Relaxed structures from a DFT study of the solute Sn on the (100) surface of Cu (Fm-3m); unreconstructed, with the step along [011], on the vicinal (9 -1 1) surface with terraces 11.4 Å wide, one Sn per 7.6 Å of step

They can include metastable forms, forms that only their symmetry keeps from distorting, and reference structures, such as a clean host or a free molecule. Many lattices were held, and may come from another functional.

A slab (80 Cu and 1 Sn atoms), relaxed in PBEsol with the first 39 atoms held:
81
Lattice="7.5721 0 0 3.786 11.4974 0 0 0 24.2" pbc="T T F"
Cu 1.262 2.078 5.507
Cu 3.786 2.078 5.507
Cu 6.31 2.078 5.507
Cu 3.786 4.571 5.898
Cu 6.31 4.571 5.898
Cu 8.834 4.571 5.898
Cu 3.786 7.065 6.29
Cu 6.31 7.065 6.29
Cu 8.834 7.065 6.29
Cu 3.786 9.558 6.682
Cu 6.31 9.558 6.682
Cu 8.834 9.558 6.682
Cu 2.524 0.554 7.074
Cu 5.048 0.554 7.074
Cu 7.572 0.554 7.074
Cu 2.524 3.048 7.466
Cu 5.048 3.048 7.466
Cu 7.572 3.048 7.466
Cu 2.524 5.541 7.857
Cu 5.048 5.541 7.857
Cu 7.572 5.541 7.857
Cu 5.048 8.034 8.249
Cu 7.572 8.034 8.249
Cu 10.096 8.034 8.249
Cu 5.048 10.528 8.641
Cu 7.572 10.528 8.641
Cu 10.096 10.528 8.641
Cu 1.262 1.524 9.033
Cu 3.786 1.524 9.033
Cu 6.31 1.524 9.033
Cu 3.786 4.017 9.425
Cu 6.31 4.017 9.425
Cu 8.834 4.017 9.425
Cu 3.786 6.511 9.816
Cu 6.31 6.511 9.816
Cu 8.834 6.511 9.816
Cu 3.786 9.004 10.208
Cu 6.31 9.004 10.208
Cu 8.834 9.004 10.208
Cu 0 0.001 10.607
Cu 5.048 0.001 10.607
Cu 6.31 11.493 10.603
Cu 2.524 2.479 10.999
Cu 5.046 2.486 11.005
Cu 7.574 2.486 11.005
Cu 2.524 4.976 11.39
Cu 5.047 4.977 11.377
Cu 7.573 4.977 11.377
Cu 2.524 7.486 11.775
Cu 5.047 7.475 11.776
Cu 7.574 7.475 11.776
Cu 5.048 9.974 12.176
Cu 7.572 9.974 12.176
Cu 10.096 9.993 12.18
Cu 1.263 0.948 12.585
Cu 3.785 0.948 12.585
Cu 6.31 0.961 12.595
Cu 1.272 3.458 12.968
Cu 3.776 3.458 12.968
Cu 6.31 3.458 12.954
Cu 3.775 5.941 13.336
Cu 6.31 5.938 13.325
Cu 8.845 5.941 13.336
Cu 6.31 8.427 13.721
Cu 3.785 8.454 13.716
Cu 8.835 8.454 13.716
Cu 6.31 10.943 14.179
Cu 3.795 10.987 14.193
Cu 8.825 10.987 14.193
Cu 2.524 1.885 14.506
Cu 5.05 1.964 14.5
Cu 7.57 1.964 14.5
Cu 5.087 4.434 14.883
Cu 7.533 4.434 14.883
Cu 5.05 6.897 15.239
Cu 7.571 6.897 15.239
Cu 2.524 6.972 15.267
Sn 2.524 4.357 15.422
Cu 5.045 9.354 15.589
Cu 7.575 9.354 15.589
Cu 10.096 9.409 15.584

A slab (80 Cu and 1 Sn atoms), relaxed in PBEsol with the first 39 atoms held:
81
Lattice="7.5721 0 0 3.786 11.4974 0 0 0 24.2" pbc="T T F"
Cu 1.262 2.078 5.507
Cu 3.786 2.078 5.507
Cu 6.31 2.078 5.507
Cu 3.786 4.571 5.898
Cu 6.31 4.571 5.898
Cu 8.834 4.571 5.898
Cu 3.786 7.065 6.29
Cu 6.31 7.065 6.29
Cu 8.834 7.065 6.29
Cu 3.786 9.558 6.682
Cu 6.31 9.558 6.682
Cu 8.834 9.558 6.682
Cu 2.524 0.554 7.074
Cu 5.048 0.554 7.074
Cu 7.572 0.554 7.074
Cu 2.524 3.048 7.466
Cu 5.048 3.048 7.466
Cu 7.572 3.048 7.466
Cu 2.524 5.541 7.857
Cu 5.048 5.541 7.857
Cu 7.572 5.541 7.857
Cu 5.048 8.034 8.249
Cu 7.572 8.034 8.249
Cu 10.096 8.034 8.249
Cu 5.048 10.528 8.641
Cu 7.572 10.528 8.641
Cu 10.096 10.528 8.641
Cu 1.262 1.524 9.033
Cu 3.786 1.524 9.033
Cu 6.31 1.524 9.033
Cu 3.786 4.017 9.425
Cu 6.31 4.017 9.425
Cu 8.834 4.017 9.425
Cu 3.786 6.511 9.816
Cu 6.31 6.511 9.816
Cu 8.834 6.511 9.816
Cu 3.786 9.004 10.208
Cu 6.31 9.004 10.208
Cu 8.834 9.004 10.208
Cu 6.315 11.489 10.611
Cu 8.834 11.493 10.612
Cu 11.353 11.489 10.611
Cu 2.525 2.471 10.998
Cu 5.048 2.481 11.002
Cu 7.572 2.471 10.998
Cu 2.519 4.975 11.368
Cu 5.048 4.989 11.367
Cu 7.577 4.975 11.368
Cu 2.52 7.483 11.771
Cu 5.048 7.489 11.765
Cu 7.576 7.483 11.771
Cu 5.048 9.972 12.185
Cu 7.587 9.981 12.213
Cu 10.082 9.981 12.213
Cu 1.262 0.926 12.59
Cu 3.795 0.951 12.599
Cu 6.301 0.951 12.599
Cu 1.262 3.419 12.949
Cu 3.78 3.479 12.926
Cu 6.316 3.479 12.926
Cu 8.834 5.907 13.321
Cu 3.783 5.96 13.313
Cu 6.313 5.96 13.313
Cu 3.783 8.429 13.721
Cu 6.313 8.429 13.721
Cu 8.834 8.399 13.738
Cu 3.817 10.933 14.21
Cu 6.279 10.933 14.21
Cu 2.527 1.921 14.496
Cu 7.569 1.921 14.496
Cu 5.048 2.206 14.549
Cu 2.532 4.378 14.843
Cu 7.564 4.378 14.843
Sn 8.834 11.224 14.813
Cu 5.048 4.561 14.867
Cu 2.526 6.817 15.239
Cu 7.57 6.817 15.239
Cu 5.048 6.957 15.26
Cu 5.048 9.351 15.627
Cu 7.52 9.198 15.676
Cu 10.148 9.198 15.676

A slab (80 Cu and 1 Sn atoms), relaxed in PBEsol with the first 39 atoms held:
81
Lattice="7.5721 0 0 3.786 11.4974 0 0 0 24.2" pbc="T T F"
Cu 1.262 2.078 5.507
Cu 3.786 2.078 5.507
Cu 6.31 2.078 5.507
Cu 3.786 4.571 5.898
Cu 6.31 4.571 5.898
Cu 8.834 4.571 5.898
Cu 3.786 7.065 6.29
Cu 6.31 7.065 6.29
Cu 8.834 7.065 6.29
Cu 3.786 9.558 6.682
Cu 6.31 9.558 6.682
Cu 8.834 9.558 6.682
Cu 2.524 0.554 7.074
Cu 5.048 0.554 7.074
Cu 7.572 0.554 7.074
Cu 2.524 3.048 7.466
Cu 5.048 3.048 7.466
Cu 7.572 3.048 7.466
Cu 2.524 5.541 7.857
Cu 5.048 5.541 7.857
Cu 7.572 5.541 7.857
Cu 5.048 8.034 8.249
Cu 7.572 8.034 8.249
Cu 10.096 8.034 8.249
Cu 5.048 10.528 8.641
Cu 7.572 10.528 8.641
Cu 10.096 10.528 8.641
Cu 1.262 1.524 9.033
Cu 3.786 1.524 9.033
Cu 6.31 1.524 9.033
Cu 3.786 4.017 9.425
Cu 6.31 4.017 9.425
Cu 8.834 4.017 9.425
Cu 3.786 6.511 9.816
Cu 6.31 6.511 9.816
Cu 8.834 6.511 9.816
Cu 3.786 9.004 10.208
Cu 6.31 9.004 10.208
Cu 8.834 9.004 10.208
Cu 2.524 0 10.604
Cu 3.785 11.494 10.609
Cu 8.836 11.494 10.609
Cu 2.524 2.482 10.998
Cu 5.048 2.484 10.996
Cu 7.572 2.484 10.996
Cu 2.524 4.973 11.381
Cu 5.05 4.979 11.383
Cu 7.57 4.979 11.383
Cu 2.524 7.476 11.767
Cu 5.049 7.481 11.774
Cu 7.571 7.481 11.774
Cu 5.046 9.979 12.181
Cu 7.574 9.979 12.181
Cu 10.096 9.979 12.201
Cu 1.26 0.945 12.585
Cu 3.788 0.945 12.585
Cu 6.31 0.952 12.588
Cu 1.261 3.447 12.953
Cu 3.787 3.447 12.953
Cu 6.31 3.453 12.956
Cu 3.786 5.946 13.331
Cu 8.834 5.946 13.331
Cu 6.31 5.957 13.335
Cu 3.778 8.445 13.719
Cu 8.842 8.445 13.719
Cu 6.31 8.454 13.718
Cu 3.792 10.984 14.199
Cu 6.31 10.968 14.183
Cu 8.828 10.984 14.199
Cu 2.524 1.939 14.486
Cu 5.048 1.961 14.493
Cu 7.572 1.961 14.493
Cu 2.524 4.415 14.849
Cu 5.047 4.442 14.853
Cu 7.573 4.442 14.853
Cu 2.524 6.872 15.246
Cu 5.05 6.918 15.239
Cu 7.57 6.918 15.239
Cu 5.086 9.369 15.616
Cu 7.534 9.369 15.616
Sn 10.096 9.447 16.024

A slab (81 Cu and 1 Sn atoms), relaxed in PBEsol with the first 39 atoms held:
82
Lattice="7.5721 0 0 3.786 11.4974 0 0 0 24.2" pbc="T T F"
Cu 1.262 2.078 5.507
Cu 3.786 2.078 5.507
Cu 6.31 2.078 5.507
Cu 3.786 4.571 5.898
Cu 6.31 4.571 5.898
Cu 8.834 4.571 5.898
Cu 3.786 7.065 6.29
Cu 6.31 7.065 6.29
Cu 8.834 7.065 6.29
Cu 3.786 9.558 6.682
Cu 6.31 9.558 6.682
Cu 8.834 9.558 6.682
Cu 2.524 0.554 7.074
Cu 5.048 0.554 7.074
Cu 7.572 0.554 7.074
Cu 2.524 3.048 7.466
Cu 5.048 3.048 7.466
Cu 7.572 3.048 7.466
Cu 2.524 5.541 7.857
Cu 5.048 5.541 7.857
Cu 7.572 5.541 7.857
Cu 5.048 8.034 8.249
Cu 7.572 8.034 8.249
Cu 10.096 8.034 8.249
Cu 5.048 10.528 8.641
Cu 7.572 10.528 8.641
Cu 10.096 10.528 8.641
Cu 1.262 1.524 9.033
Cu 3.786 1.524 9.033
Cu 6.31 1.524 9.033
Cu 3.786 4.017 9.425
Cu 6.31 4.017 9.425
Cu 8.834 4.017 9.425
Cu 3.786 6.511 9.816
Cu 6.31 6.511 9.816
Cu 8.834 6.511 9.816
Cu 3.786 9.004 10.208
Cu 6.31 9.004 10.208
Cu 8.834 9.004 10.208
Cu 2.524 0.008 10.607
Cu 5.049 0.001 10.611
Cu 7.571 0.001 10.611
Cu 2.524 2.491 11.001
Cu 5.048 2.485 11.007
Cu 7.572 2.485 11.007
Cu 2.524 4.978 11.383
Cu 5.048 4.979 11.384
Cu 7.572 4.979 11.384
Cu 2.524 7.473 11.773
Cu 5.051 7.483 11.779
Cu 7.569 7.483 11.779
Cu 5.053 9.978 12.168
Cu 7.567 9.978 12.168
Cu 10.096 9.973 12.183
Cu 1.264 0.965 12.59
Cu 3.784 0.965 12.59
Cu 6.31 0.956 12.594
Cu 1.255 3.449 12.968
Cu 3.793 3.449 12.968
Cu 6.31 3.451 12.969
Cu 3.788 5.941 13.338
Cu 8.832 5.941 13.338
Cu 6.31 5.953 13.339
Cu 3.784 8.438 13.72
Cu 8.836 8.438 13.72
Cu 6.31 8.465 13.736
Cu 3.83 10.952 14.149
Cu 8.79 10.952 14.149
Cu 6.31 10.975 14.188
Cu 2.524 1.948 14.507
Cu 5.034 1.966 14.556
Cu 7.586 1.966 14.556
Cu 2.524 4.424 14.862
Cu 5.049 4.448 14.871
Cu 7.571 4.448 14.871
Cu 2.524 6.903 15.24
Cu 5.046 6.926 15.242
Cu 7.574 6.926 15.242
Cu 5.039 9.384 15.615
Cu 7.581 9.384 15.615
Cu 10.096 9.356 15.627
Sn 6.31 0.398 16.273

A slab (81 Cu and 1 Sn atoms), relaxed in PBEsol with the first 39 atoms held:
82
Lattice="7.5721 0 0 3.786 11.4974 0 0 0 24.2" pbc="T T F"
Cu 1.262 2.078 5.507
Cu 3.786 2.078 5.507
Cu 6.31 2.078 5.507
Cu 3.786 4.571 5.898
Cu 6.31 4.571 5.898
Cu 8.834 4.571 5.898
Cu 3.786 7.065 6.29
Cu 6.31 7.065 6.29
Cu 8.834 7.065 6.29
Cu 3.786 9.558 6.682
Cu 6.31 9.558 6.682
Cu 8.834 9.558 6.682
Cu 2.524 0.554 7.074
Cu 5.048 0.554 7.074
Cu 7.572 0.554 7.074
Cu 2.524 3.048 7.466
Cu 5.048 3.048 7.466
Cu 7.572 3.048 7.466
Cu 2.524 5.541 7.857
Cu 5.048 5.541 7.857
Cu 7.572 5.541 7.857
Cu 5.048 8.034 8.249
Cu 7.572 8.034 8.249
Cu 10.096 8.034 8.249
Cu 5.048 10.528 8.641
Cu 7.572 10.528 8.641
Cu 10.096 10.528 8.641
Cu 1.262 1.524 9.033
Cu 3.786 1.524 9.033
Cu 6.31 1.524 9.033
Cu 3.786 4.017 9.425
Cu 6.31 4.017 9.425
Cu 8.834 4.017 9.425
Cu 3.786 6.511 9.816
Cu 6.31 6.511 9.816
Cu 8.834 6.511 9.816
Cu 3.786 9.004 10.208
Cu 6.31 9.004 10.208
Cu 8.834 9.004 10.208
Cu 0.002 0.001 10.612
Cu 2.522 0.001 10.612
Cu 8.834 11.496 10.598
Cu 2.526 2.483 11.006
Cu 5.048 2.486 11.009
Cu 7.57 2.483 11.006
Cu 2.524 4.978 11.386
Cu 5.048 4.975 11.386
Cu 7.572 4.978 11.386
Cu 2.523 7.476 11.779
Cu 5.048 7.484 11.767
Cu 7.574 7.476 11.779
Cu 5.048 9.98 12.186
Cu 7.572 9.984 12.181
Cu 10.097 9.984 12.181
Cu 1.262 0.957 12.601
Cu 3.791 0.952 12.588
Cu 6.305 0.952 12.588
Cu 1.262 3.452 12.963
Cu 3.783 3.452 12.971
Cu 6.314 3.452 12.971
Cu 3.789 5.944 13.333
Cu 6.307 5.944 13.333
Cu 8.834 5.932 13.345
Cu 3.785 8.442 13.719
Cu 6.311 8.442 13.719
Cu 8.834 8.444 13.717
Cu 3.786 10.965 14.195
Cu 6.31 10.965 14.195
Cu 8.834 10.977 14.195
Cu 2.559 1.919 14.528
Cu 7.537 1.919 14.528
Cu 5.048 1.957 14.514
Cu 5.048 4.43 14.884
Cu 2.559 4.459 14.914
Cu 7.537 4.459 14.914
Cu 2.523 6.914 15.247
Cu 5.048 6.903 15.239
Cu 7.573 6.914 15.247
Cu 5.048 9.356 15.592
Cu 7.575 9.364 15.588
Cu 10.093 9.364 15.588
Sn 1.262 2.91 16.544
